Relaxed structures from a DFT study of NiCp2 adsorbed on bare RuAl(110)

They can include metastable forms and reference structures, such as a clean host or a free molecule. Learned potentials proposed many of the starting structures, and made any amorphous part.

A slab (Al32C10H10NiRu32, net moment 2.1 μB), relaxed in r2SCAN+rVV10 with the first 32 atoms held:
85
Lattice="11.9071 0 0 -5.9535 8.4196 0 0 0 27" pbc="T T F"
Al 1.488 0 5
Al 4.465 0 5
Al 7.442 0 5
Al 10.419 0 5
Ru 0 2.105 5
Ru 2.977 2.105 5
Ru 5.954 2.105 5
Ru 8.93 2.105 5
Al -1.488 4.21 5
Al 1.488 4.21 5
Al 4.465 4.21 5
Al 7.442 4.21 5
Ru -2.977 6.315 5
Ru 0 6.315 5
Ru 2.977 6.315 5
Ru 5.954 6.315 5
Ru 0 0 7.105
Ru 2.977 0 7.105
Ru 5.954 0 7.105
Ru 8.93 0 7.105
Al -1.488 2.105 7.105
Al 1.488 2.105 7.105
Al 4.465 2.105 7.105
Al 7.442 2.105 7.105
Ru -2.977 4.21 7.105
Ru 0 4.21 7.105
Ru 2.977 4.21 7.105
Ru 5.954 4.21 7.105
Al -4.465 6.315 7.105
Al -1.488 6.315 7.105
Al 1.488 6.315 7.105
Al 4.465 6.315 7.105
Al 4.46 0.005 9.177
Ru 0.002 2.126 9.207
Ru 2.972 2.104 9.192
Ru 5.956 2.108 9.171
Ru 8.935 2.097 9.197
Al -1.504 4.223 9.187
Al 4.457 4.204 9.219
Al 7.47 4.213 9.225
Ru -2.98 6.327 9.19
Ru -0.021 6.31 9.172
Ru 2.989 6.301 9.193
Ru 5.974 6.313 9.195
Al -4.486 8.419 9.171
Al 1.493 8.412 9.179
Al 1.497 4.22 9.27
Al 4.47 8.407 9.274
Al -1.469 2.089 11.177
Al 1.511 2.123 11.199
Al 4.457 2.067 11.229
Al 7.477 2.103 11.245
Al 1.423 6.326 11.156
Al 4.53 6.298 11.219
Ru 5.92 0.03 11.257
Ru 5.977 4.142 11.287
Ru -2.845 4.218 11.337
Al 7.45 6.224 11.281
Al -1.493 6.367 11.27
Ru -3.046 8.38 11.261
Ru 2.923 8.35 11.403
Ru 0.011 0.04 11.508
Ru 3.05 4.206 11.511
Ru 0.009 4.297 11.501
Ni 2.813 6.401 13.015
C 8.922 1.237 13.233
C 10.046 2.221 13.221
C 2.069 3.238 13.245
C -0.618 1.36 13.326
H 1.942 2.156 13.345
C 0.948 4.184 13.479
C 3.495 8.322 13.457
C 4.976 8.413 13.5
H 7.971 1.537 13.668
C 3.295 3.817 13.722
H 0.251 1.769 13.809
H -1.923 3.067 13.901
H 0.002 3.821 13.895
H 4.183 3.248 13.961
H 5.565 7.723 14.094
C 1.566 5.298 14.218
H 2.965 7.707 14.24
C 2.945 5.038 14.428
H 0.969 6.019 14.765
H 3.571 5.48 15.197

A slab (Al32C10H10NiRu32, net moment 1.7 μB), relaxed in r2SCAN+rVV10 with the first 32 atoms held:
85
Lattice="11.9071 0 0 -5.9535 8.4196 0 0 0 27" pbc="T T F"
Al 1.488 0 5
Al 4.465 0 5
Al 7.442 0 5
Al 10.419 0 5
Ru 0 2.105 5
Ru 2.977 2.105 5
Ru 5.954 2.105 5
Ru 8.93 2.105 5
Al -1.488 4.21 5
Al 1.488 4.21 5
Al 4.465 4.21 5
Al 7.442 4.21 5
Ru -2.977 6.315 5
Ru 0 6.315 5
Ru 2.977 6.315 5
Ru 5.954 6.315 5
Ru 0 0 7.105
Ru 2.977 0 7.105
Ru 5.954 0 7.105
Ru 8.93 0 7.105
Al -1.488 2.105 7.105
Al 1.488 2.105 7.105
Al 4.465 2.105 7.105
Al 7.442 2.105 7.105
Ru -2.977 4.21 7.105
Ru 0 4.21 7.105
Ru 2.977 4.21 7.105
Ru 5.954 4.21 7.105
Al -4.465 6.315 7.105
Al -1.488 6.315 7.105
Al 1.488 6.315 7.105
Al 4.465 6.315 7.105
Ru 3.01 6.311 9.136
Al 1.489 0.01 9.19
Al 4.475 0.011 9.23
Al 7.446 0.014 9.203
Al 10.42 0.01 9.204
Ru -0.006 2.119 9.218
Ru 2.977 2.102 9.209
Ru 5.949 2.099 9.207
Ru 8.944 2.107 9.219
Al 1.498 4.19 9.195
Al 4.464 4.191 9.22
Al 7.442 4.197 9.216
Ru -2.984 6.306 9.187
Ru -0.031 6.309 9.154
Ru 5.96 6.317 9.182
Al -1.494 4.2 9.254
Al 1.498 6.292 10.968
Al 7.434 2.064 11.237
Al 4.48 6.277 11.219
Al -4.45 6.351 11.231
Al -1.531 6.365 11.218
Ru -0.008 0.015 11.295
Ru 2.968 0.054 11.297
Al -1.492 2.111 11.323
Al 1.463 2.109 11.283
Al 4.494 2.121 11.31
Ru 2.931 4.207 11.351
Ru 5.996 4.186 11.359
Ru 2.966 8.39 11.36
Ru 8.913 4.19 11.469
Ru 0.037 4.267 11.452
Ru 0.057 8.342 11.478
C 1.523 5.56 12.927
C 1.513 7.155 12.866
C 7.23 4.941 13.1
H 6.214 4.357 13.188
Ni -1.479 5.098 13.229
H 2.527 5.146 13.217
H 2.51 7.626 13.17
H 6.383 6.998 13.572
C 0.315 7.57 13.584
C 8.386 4.281 13.73
C 7.204 6.298 13.697
H 8.384 3.218 13.932
C 0.424 5.212 13.851
H 6.232 0.11 14.092
C -0.263 6.405 14.248
H 0.519 4.333 14.483
C -2.906 5.222 14.64
C -3.65 6.442 14.571
H -3.434 7.336 15.142
H -0.749 6.532 15.206
H -2.36 4.922 15.529

A slab (Al32C10H10NiRu32), relaxed in rev-vdW-DF2 with the first 32 atoms held:
85
Lattice="11.9714 0 0 -5.9857 8.465 0 0 0 27.1458" pbc="T T F"
Al 1.496 0 5.027
Al 4.489 0 5.027
Al 7.482 0 5.027
Al 10.475 0 5.027
Ru 0 2.116 5.027
Ru 2.993 2.116 5.027
Ru 5.986 2.116 5.027
Ru 8.978 2.116 5.027
Al -1.496 4.233 5.027
Al 1.496 4.233 5.027
Al 4.489 4.233 5.027
Al 7.482 4.233 5.027
Ru -2.993 6.349 5.027
Ru 0 6.349 5.027
Ru 2.993 6.349 5.027
Ru 5.986 6.349 5.027
Ru 0 0 7.143
Ru 2.993 0 7.143
Ru 5.986 0 7.143
Ru 8.978 0 7.143
Al -1.496 2.116 7.143
Al 1.496 2.116 7.143
Al 4.489 2.116 7.143
Al 7.482 2.116 7.143
Ru -2.993 4.233 7.143
Ru 0 4.233 7.143
Ru 2.993 4.233 7.143
Ru 5.986 4.233 7.143
Al -4.489 6.349 7.143
Al -1.496 6.349 7.143
Al 1.496 6.349 7.143
Al 4.489 6.349 7.143
Al 1.494 0.011 9.237
Al 1.504 4.212 9.237
Ru -2.999 6.341 9.233
Ru -0.035 6.342 9.197
Ru 3.028 6.344 9.179
Ru 5.993 6.348 9.226
Al 4.505 0.011 9.272
Al 7.484 0.015 9.251
Al 10.473 0.01 9.252
Ru -0.009 2.134 9.264
Ru 2.995 2.116 9.254
Ru 5.98 2.113 9.254
Ru 8.991 2.119 9.265
Al -1.504 4.224 9.305
Al 4.49 4.216 9.268
Al 7.484 4.222 9.263
Al 1.503 6.321 11.026
Ru 11.952 0.013 11.328
Ru 2.995 0.059 11.327
Al 7.475 2.073 11.314
Al 4.502 6.311 11.295
Al -4.473 6.401 11.307
Al -1.54 6.406 11.298
Al 1.468 2.111 11.368
Al 4.524 2.135 11.397
Al 10.466 2.121 11.408
Ru 2.945 4.224 11.39
Ru 6.034 4.214 11.405
Ru 2.974 8.433 11.405
Ru 8.957 4.21 11.516
Ru 0.041 4.278 11.487
Ru 0.055 8.389 11.525
C 1.521 7.198 12.933
C 1.532 5.607 13.007
C 7.247 4.933 13.184
H 2.519 7.68 13.24
H 6.234 4.332 13.259
Ni -1.478 5.1 13.284
H 2.539 5.185 13.294
C 0.314 7.621 13.643
H 6.396 6.992 13.677
C 8.417 4.268 13.787
C 7.218 6.281 13.799
C 0.427 5.257 13.927
H 8.416 3.196 13.99
H 6.265 0.12 14.159
C -0.272 6.455 14.308
H 0.526 4.379 14.573
C -2.924 5.207 14.698
C -3.683 6.425 14.66
H -3.461 7.322 15.238
H -0.779 6.586 15.264
H -2.364 4.894 15.585

A slab (Al32C10H10NiRu32), relaxed in vdW-DF2 with the first 32 atoms held:
85
Lattice="12.2309 0 0 -6.1155 8.6486 0 0 0 27.7344" pbc="T T F"
Al 1.528 0 5.136
Al 4.586 0 5.136
Al 7.644 0 5.136
Al 10.702 0 5.136
Ru 0 2.162 5.136
Ru 3.058 2.162 5.136
Ru 6.116 2.162 5.136
Ru 9.173 2.162 5.136
Al -1.529 4.324 5.136
Al 1.529 4.324 5.136
Al 4.586 4.324 5.136
Al 7.644 4.324 5.136
Ru -3.058 6.487 5.136
Ru 0 6.487 5.136
Ru 3.058 6.487 5.136
Ru 6.116 6.487 5.136
Ru 0 0 7.298
Ru 3.058 0 7.298
Ru 6.116 0 7.298
Ru 9.173 0 7.298
Al -1.528 2.162 7.298
Al 1.529 2.162 7.298
Al 4.586 2.162 7.298
Al 7.644 2.162 7.298
Ru -3.058 4.324 7.298
Ru 0 4.324 7.298
Ru 3.058 4.324 7.298
Ru 6.116 4.324 7.298
Al -4.586 6.487 7.298
Al -1.528 6.487 7.298
Al 1.529 6.487 7.298
Al 4.586 6.487 7.298
Al 1.529 -0.001 9.424
Al 4.6 0.002 9.443
Al 7.624 0.007 9.448
Ru -0.005 2.168 9.441
Ru 3.053 2.163 9.433
Ru 6.106 2.172 9.436
Ru 9.194 2.172 9.436
Al 1.535 4.325 9.402
Al 7.632 4.322 9.443
Ru 3.058 6.488 9.435
Ru 6.112 6.48 9.436
Al 4.59 8.643 9.415
Al -1.533 4.326 9.475
Al 4.598 4.326 9.457
Ru -3.056 6.467 9.45
Ru 0.002 6.483 9.459
Al 7.66 2.102 11.493
Ru 3.102 8.634 11.548
Ru 12.206 0 11.563
Ru 3.047 0.05 11.557
Al -1.521 2.169 11.622
Al 1.5 2.153 11.616
Al 4.589 2.215 11.585
Ru 0.034 4.317 11.625
Ru 3.008 4.318 11.557
Al 4.592 6.423 11.596
Al -4.584 6.538 11.56
Al 1.528 6.501 11.598
Al -1.544 6.55 11.568
Ru 6.1 0.042 11.686
Ru 6.191 4.337 11.712
Ru 9.135 4.284 11.698
Ni -1.471 5.08 13.451
C 6.542 4.295 14.104
H 6.232 0.782 14.177
H 7.996 2.583 14.188
H 5.614 3.745 14.204
C 7.835 3.651 14.206
H 2.389 7.963 14.235
C 0.166 8.348 14.19
C 1.387 7.577 14.372
C 6.717 5.63 14.654
H 5.93 6.364 14.75
C -0.907 7.535 14.651
C 8.762 4.583 14.756
C 1.051 6.313 14.843
H -1.925 7.87 14.777
C 8.038 5.798 15.043
C -0.39 6.247 15.009
H 1.74 5.513 15.074
H -2.552 4.265 15.24
H -3.771 6.693 15.475
H -0.859 5.592 15.734
